Relaxed structures: P42/mnm MgF2(110) on P42/mnm ZnF2(110)

1 cell of MgF2(110) on 1 of ZnF2(110), with [001] along [001]; the film is strained by +3.5% and +2.1% in the plane and −1.0% along its normal. The learned potential PET-MAD placed the film on the substrate, for up to three pairs of terminations. DFT then relaxed up to 6 Å on each side of the interface, with the rest of the substrate held and the rest of the film rigid, and the same atoms of each slab alone.

The interface (48 F, 12 Mg and 12 Zn atoms), relaxed in r2SCAN+rVV10:
72
Lattice="3.132 0 0 0 6.6227 0 0 0 51.84" pbc="T T F"
F 0.002 6.622 6.672
Zn 1.568 0.003 7.809
F 1.57 2.089 7.828
F 1.568 4.542 7.84
Zn 0.004 3.315 8.043
F 3.132 0.009 9.244
F 0.001 3.308 10.007
Zn 0.001 -0.001 11.24
F 1.568 1.308 11.288
Zn 1.567 3.31 11.321
F 1.568 5.313 11.285
F 0 3.311 12.587
F 0 0 13.286
Zn 1.566 0 14.592
F 1.566 2.005 14.592
Zn 0 3.311 14.592
F 1.566 4.617 14.592
F 0 0 15.898
F 0 3.311 16.598
Zn 0 0 17.904
F 1.566 1.306 17.904
Zn 1.566 3.311 17.904
F 1.566 5.317 17.904
F 0 3.311 19.21
F 0 0 19.909
F 1.566 2.002 21.214
Zn 0 3.307 21.211
F 1.566 4.612 21.212
Zn 1.566 6.619 21.21
F 3.131 6.621 22.514
F 3.131 3.304 23.214
F 1.565 1.295 24.518
Zn 1.565 3.301 24.515
F 1.565 5.307 24.515
Zn 3.131 6.612 24.517
F 3.131 3.298 25.822
F 3.131 6.609 26.523
F 1.565 1.997 27.782
Mg 3.131 3.296 27.785
F 1.565 4.595 27.784
Mg 1.565 6.607 27.782
F 3.131 6.604 29.045
F 3.13 3.293 29.746
F 1.564 1.279 31.006
Mg 1.564 3.292 31.009
F 1.564 5.304 31.003
Mg 3.13 6.603 31.008
F 3.13 3.292 32.273
F 3.13 6.599 32.97
F 1.565 1.987 34.224
Mg 3.13 3.29 34.227
F 1.564 4.593 34.23
Mg 1.564 6.601 34.227
F 3.13 6.603 35.483
F 3.13 3.288 36.18
F 1.564 1.281 37.44
Mg 1.564 3.29 37.437
F 1.565 5.299 37.434
Mg 3.13 6.601 37.437
F 3.13 3.292 38.694
F 3.13 6.599 39.391
Mg 1.564 6.603 40.62
F 1.565 1.983 40.659
Mg 3.13 3.29 40.693
F 1.564 4.598 40.664
F 3.131 6.603 41.896
F 3.126 3.288 42.652
Mg 0.001 6.601 43.804
F 1.567 1.213 44.001
Mg 1.563 3.288 44.046
F 1.567 5.363 44
F 3.128 3.292 45.161

The strained slab of P42/mnm MgF2(110) alone (24 F and 12 Mg atoms), relaxed in r2SCAN+rVV10:
36
Lattice="3.132 0 0 0 6.6227 0 0 0 32" pbc="T T F"
F 3.129 6.598 6.678
F 1.564 2.05 7.837
F 1.564 4.521 7.838
Mg 1.563 6.597 7.777
Mg 3.13 3.286 8.025
F 3.129 6.599 9.187
F 3.13 3.286 9.936
Mg 3.13 6.597 11.142
F 1.564 1.282 11.178
Mg 1.564 3.286 11.212
F 1.564 5.29 11.178
F 3.13 3.287 12.441
F 3.13 6.595 13.138
F 1.564 1.983 14.392
Mg 3.129 3.286 14.395
F 1.563 4.588 14.398
Mg 1.564 6.597 14.395
F 3.13 6.599 15.651
F 3.13 3.284 16.348
F 1.563 1.277 17.608
Mg 1.564 3.286 17.605
F 1.564 5.295 17.602
Mg 3.129 6.597 17.605
F 3.13 3.287 18.862
F 3.13 6.595 19.559
F 1.564 1.979 20.827
F 1.564 4.594 20.832
Mg 1.564 6.598 20.788
Mg 3.129 3.286 20.861
F 3.13 6.599 22.064
F 3.126 3.284 22.82
Mg 0 6.596 23.973
F 1.567 1.209 24.169
Mg 1.562 3.284 24.215
F 1.566 5.359 24.169
F 3.127 3.287 25.329
